Relaxed structures: LaGaO3/CaTiO3 on SrTiO3(001)

Each layer is strained to the substrate's lattice, and an alloy is one ordered cell. In a superlattice, the layers' middles were held while the interfaces relaxed.

Bulk CaTiO3, strained in its (001) plane, started from a⁻a⁻c⁻ tilts (CaTiO3), relaxed in r2SCAN:
{"group": "C2/c", "cell": {"a": 9.336, "b": 5.524, "c": 5.524, "beta": 126.27}, "sites": [["Ca", "4e", 0, 0.2616, 0.75], ["O", "4e", 0, 0.1658, 0.25], ["O", "8f", 0.2051, 0.4996, 0.2047], ["Ti", "4d", 0.25, 0.25, 0.5]]}
